Relaxed surfaces of Ca3SiO5 (P63mc)

Miller indices refer to the conventional cell with roughly a = 7.3 Å, c = 5.6 Å. A slab's termination, or an adsorbate's site, needn't be the most stable one. Unless it was free, the lattice is the bulk crystal's, which may come from another functional.

A (10-11) slab (18 Ca, 30 O and 6 Si atoms), relaxed in r2SCAN with the first 21 atoms held:
54
Lattice="7.1931 0 0 3.5966 8.2862 0 0 0 27.3433" pbc="T T F"
Ca 1.631 2.495 11.618
Ca 5.562 2.495 11.618
O 3.597 6.083 11.647
O 2.26 0.579 12.84
O 4.933 0.579 12.84
Ca 7.193 5.004 13.051
Si 3.597 5.28 13.071
O 7.193 2.662 13.236
O 2.26 4.342 13.173
O 4.933 4.342 13.173
Ca 7.193 0.372 13.48
Si 3.597 0.356 13.756
O 3.597 6.371 14.316
O 7.193 7.125 14.366
Ca 1.631 2.881 14.913
Ca 5.562 2.881 14.913
O 3.597 1.448 15.001
O 7.193 4.463 15.289
Ca 5.562 6.098 15.726
Ca 8.824 6.098 15.726
O 7.193 1.399 15.754
O 3.651 3.034 7.928
Ca 5.769 7.441 7.854
O 3.869 7.477 8.753
Ca 7.225 1.438 9.028
Ca 3.593 4.989 9.108
O 5.911 5.637 9.063
O 8.615 5.653 9.124
O 2.401 0.966 9.206
Si 3.672 2.049 9.182
O 5.036 1.184 9.428
Si 7.264 5.246 9.894
O 7.215 3.689 10.409
O 3.549 3.015 10.532
Ca 9.194 7.498 10.504
Ca 5.248 7.501 10.822
O 7.251 0.809 11.175
O 7.214 6.274 11.211
O 2.326 4.146 16.819
Ca 3.623 0.486 17.045
Si 7.249 0.617 17.186
O 4.961 7.893 17.212
O 4.977 4.391 17.314
Ca 7.269 3.863 17.427
O 9.449 8.048 17.387
O 7.27 6.148 17.621
Si 3.497 4.017 17.944
O 7.492 1.682 18.426
O 3.505 2.447 18.431
Ca 5.356 6.343 18.82
O 3.222 5.155 19.124
Ca 8.672 6.818 19.124
Ca 2.132 1.41 19.725
O 6.698 7.805 19.858

A (10-10) slab (12 Ca, 20 O and 4 Si atoms), relaxed in r2SCAN:
36
Lattice="5.464 0 0 0 7.1931 0 0 0 27.4789" pbc="T T F"
O 4.151 0 7.807
Ca 5.235 1.706 8.497
Ca 5.235 5.487 8.497
O 2.006 2.227 8.93
O 2.006 4.966 8.93
Ca 2.588 0 9.374
O 4.3 3.597 9.41
Si 2.637 3.597 9.562
O 0.094 0 10.056
O 2.358 3.597 11.181
Si 0.411 0 11.658
O 2.063 0 11.772
Ca 0.072 3.597 11.843
O 5.265 1.337 12.377
O 5.265 5.856 12.377
Ca 2.819 1.973 12.813
Ca 2.819 5.22 12.813
O 4.144 3.597 13.701
O 1.412 3.597 13.778
Ca 0.087 1.973 14.666
Ca 0.087 5.22 14.666
O 2.533 1.337 15.102
O 2.533 5.856 15.102
Ca 2.804 3.597 15.636
O 4.795 0 15.707
Si 3.143 0 15.821
O 5.09 3.597 16.298
O 2.826 0 17.423
Si 5.369 3.597 17.917
Ca 5.32 0 18.105
O 1.568 3.597 18.069
O 4.738 2.227 18.548
O 4.738 4.966 18.548
Ca 2.503 1.706 18.982
Ca 2.503 5.487 18.982
O 1.419 0 19.672

A (10-11) slab (18 Ca, 30 O and 6 Si atoms), relaxed in r2SCAN with the first 18 atoms held:
54
Lattice="7.1931 0 0 3.5966 8.2862 0 0 0 26.9072" pbc="T T F"
Ca 1.631 2.495 11.618
Ca 5.562 2.495 11.618
O 3.597 6.083 11.647
O 2.26 0.579 12.84
O 4.933 0.579 12.84
Ca 7.193 5.004 13.051
Si 3.597 5.28 13.071
O 7.193 2.662 13.236
O 2.26 4.342 13.173
O 4.933 4.342 13.173
Ca 7.193 0.372 13.48
Si 3.597 0.356 13.756
O 3.597 6.371 14.316
O 7.193 7.125 14.366
Ca 1.631 2.881 14.913
Ca 5.562 2.881 14.913
O 3.597 1.448 15.001
O 7.193 4.463 15.289
Ca 5.558 7.358 7.554
Ca 8.829 7.358 7.554
O 3.597 2.948 7.852
O 3.597 7.545 8.073
Ca 7.193 1.466 8.929
O 5.817 5.665 8.947
O 8.569 5.665 8.947
O 2.285 0.803 8.993
O 4.908 0.803 8.993
Si 3.597 1.826 8.99
Ca 3.597 4.771 9.197
Si 7.193 5.218 9.739
O 7.193 3.625 10.112
O 3.597 2.707 10.395
O 7.193 0.766 10.974
Ca 5.308 7.521 10.957
Ca 9.078 7.521 10.957
O 7.193 6.181 11.073
O 7.193 1.276 15.549
Ca 5.571 6.129 15.815
Ca 8.815 6.129 15.815
O 2.264 4.174 16.793
O 4.929 4.174 16.793
Si 7.193 0.567 17.051
O 4.959 7.919 17.153
O 9.428 7.919 17.153
Ca 3.597 0.728 17.626
Ca 7.193 3.8 17.554
O 7.193 6.062 17.696
Si 3.597 4.06 17.777
O 7.193 1.699 18.17
O 3.597 2.656 18.514
O 3.597 5.377 18.781
Ca 5.444 6.698 19.006
Ca 8.943 6.698 19.006
O 7.193 7.831 19.587

A (0001) slab (24 Ca, 40 O and 8 Si atoms), relaxed in r2SCAN with the first 26 atoms held:
72
Lattice="7.1931 0 0 0 12.4589 0 0 0 25.948" pbc="T T F"
Ca 0 1.883 11.122
Ca 1.966 5.288 11.122
Ca 5.227 5.288 11.122
Ca 3.597 8.113 11.122
Ca 1.631 11.517 11.122
Ca 5.562 11.517 11.122
Si 3.597 2.076 11.318
Si 0 8.306 11.318
O 0 0 12.448
O 3.597 6.229 12.448
O 3.597 2.076 12.974
O 0 8.306 12.974
O 0 2.61 13.509
O 1.336 4.925 13.509
O 5.857 4.925 13.509
O 3.597 8.839 13.509
O 2.26 11.154 13.509
O 4.933 11.154 13.509
Ca 1.631 0.942 13.854
Ca 5.562 0.942 13.854
Ca 3.597 4.346 13.854
Ca 1.966 7.171 13.854
Ca 5.227 7.171 13.854
Ca 0 10.576 13.854
Si 0 4.153 14.05
Si 3.597 10.382 14.05
O 3.597 2.066 7.881
O 3.597 8.761 8.317
O 2.217 11.106 8.321
O 4.976 11.106 8.321
O 0 2.605 8.414
O 1.354 4.994 8.393
O 5.839 4.994 8.393
Ca 1.798 1.06 8.466
Ca 5.395 1.06 8.466
Ca 3.597 4.104 8.467
Ca 0 10.621 8.543
Ca 1.946 7.162 8.554
Ca 5.247 7.162 8.554
Si 0 4.174 8.844
Si 3.597 10.352 8.776
O 3.597 6.241 9.532
O 0 12.457 9.545
O 3.597 10.351 10.436
O 0 4.187 10.504
O 1.325 7.543 10.715
O 5.868 7.543 10.715
O 0 9.83 10.712
O 2.256 1.298 10.804
O 4.937 1.298 10.804
O 3.597 3.628 10.797
O 0 0.048 15.181
O 3.597 6.179 15.174
O 0 4.126 15.725
O 3.597 10.413 15.725
O 1.343 7.573 15.991
O 5.85 7.573 15.991
O 0 9.862 15.98
O 2.257 1.264 16.201
O 4.936 1.264 16.201
O 3.597 3.621 16.207
Si 3.597 2.064 16.285
Si 0 8.324 16.62
Ca 0 1.746 16.712
Ca 1.984 5.475 16.708
Ca 5.209 5.475 16.708
Ca 3.597 8.061 16.689
Ca 1.501 11.419 16.734
Ca 5.692 11.419 16.734
O 3.597 6.239 17.875
O 0 12.452 17.9
O 0 8.348 18.191

A (21-32) slab (36 Ca, 60 O and 12 Si atoms), relaxed in r2SCAN with the first 44 atoms held:
108
Lattice="9.0331 0 0 2.4229 15.1971 0 0 0 26.8502" pbc="T T F"
O 8.666 7.718 11.282
Ca 2.79 12.605 11.322
O 7.749 12.252 11.451
O 6.273 8.89 11.611
O 3.674 0.44 11.74
O 9.255 1.973 11.655
Ca 4.176 7.68 11.861
Ca 7.748 0.197 12.027
O 7.926 4.239 12.206
Si 4.411 1.782 12.314
Ca 10.258 9.132 12.296
O 2.075 6.948 12.457
O 3.286 14.546 12.457
Ca 2.877 4.799 12.669
O 9.878 13.177 12.776
O 4.297 11.645 12.861
Si 8.486 12.329 12.909
Ca 5.387 13.734 12.939
O 5.802 1.366 13.065
Ca 8.959 6.252 13.105
O 4.885 5.899 13.234
O 3.409 2.537 13.395
O 8.814 10.817 13.439
O 3.233 9.284 13.523
Ca 1.312 1.327 13.644
Ca 7.306 9.041 13.81
O 7.485 13.084 13.99
Ca 7.394 2.78 14.08
Si 3.969 10.626 14.098
O 8.244 0.595 14.24
O 9.456 8.193 14.24
Ca 2.436 13.643 14.453
O 1.433 5.292 14.644
O 7.014 6.825 14.56
Si 5.622 5.976 14.692
Ca 2.523 7.382 14.723
O 5.361 10.21 14.849
Ca 8.518 15.096 14.889
O 4.444 14.743 15.018
O 5.95 4.464 15.222
O 2.968 11.381 15.179
O 9.402 2.931 15.307
Ca 9.904 10.171 15.428
Ca 4.442 2.689 15.594
O 7.87 0.609 7.795
O 1.761 10.122 8.183
Ca 4.479 12.532 8.427
O 5.206 4.189 8.543
Ca 6.695 2.282 8.589
Ca 4.946 6.373 8.587
O 6.544 12.071 8.634
O 9.151 13.383 8.592
Ca 8.825 11.143 8.801
Si 9.95 14.735 8.948
O 7.521 9.325 9.409
Ca 3.36 3.759 9.611
Si 2.456 10.058 9.617
O 3.848 10.919 9.728
O 8.04 3.543 9.764
Ca 7.274 13.833 9.887
O 11.268 14.346 9.859
O 6.496 0.388 10
O 6.514 6.828 9.997
O 2.764 8.544 10.207
O 3.692 5.779 10.323
Ca 1.55 6.691 10.291
O 4.99 13.462 10.409
Si 7.282 8.191 10.505
Ca 5.995 10.941 10.531
Ca 1.598 0.215 10.556
O 10.478 10.771 10.722
Ca 6.17 4.692 10.771
O 1.31 4.312 10.967
Si 8.921 3.488 11.105
O 4.648 2.951 11.205
Ca 6.822 11.655 15.753
Si 0.99 4.316 15.878
O 4.697 6.715 15.851
Ca 8.684 7.205 16.174
O 4.219 0.456 16.315
O 6.726 1.948 16.297
O 7.746 9.332 16.276
Ca 8.803 0.965 16.357
Si 5.186 14.878 16.456
O 9.816 14.308 16.615
O 2.366 3.923 16.733
O 8.842 4.941 16.841
Ca 5.186 8.89 16.817
O 1.837 7.05 16.878
O 2.855 9.468 16.927
O 5.416 13.368 17.036
Ca 6.854 3.954 17.178
O 8.519 12.01 17.316
Ca 3.599 11.595 17.401
O 1.863 0.624 17.464
Ca 3.55 5.751 17.519
Si 9.543 13.228 17.837
Ca 5.757 0.868 17.941
Si 2.277 8.276 17.91
O 4.786 3.037 18.077
O 5.891 10.767 18.088
Ca 2.699 2.479 18.305
Ca 8.16 9.954 18.293
O 10.923 12.614 18.34
O 3.604 7.657 18.642
O 9.948 8.753 18.634
Ca 6.667 12.723 18.698
O 8.535 14.034 18.894
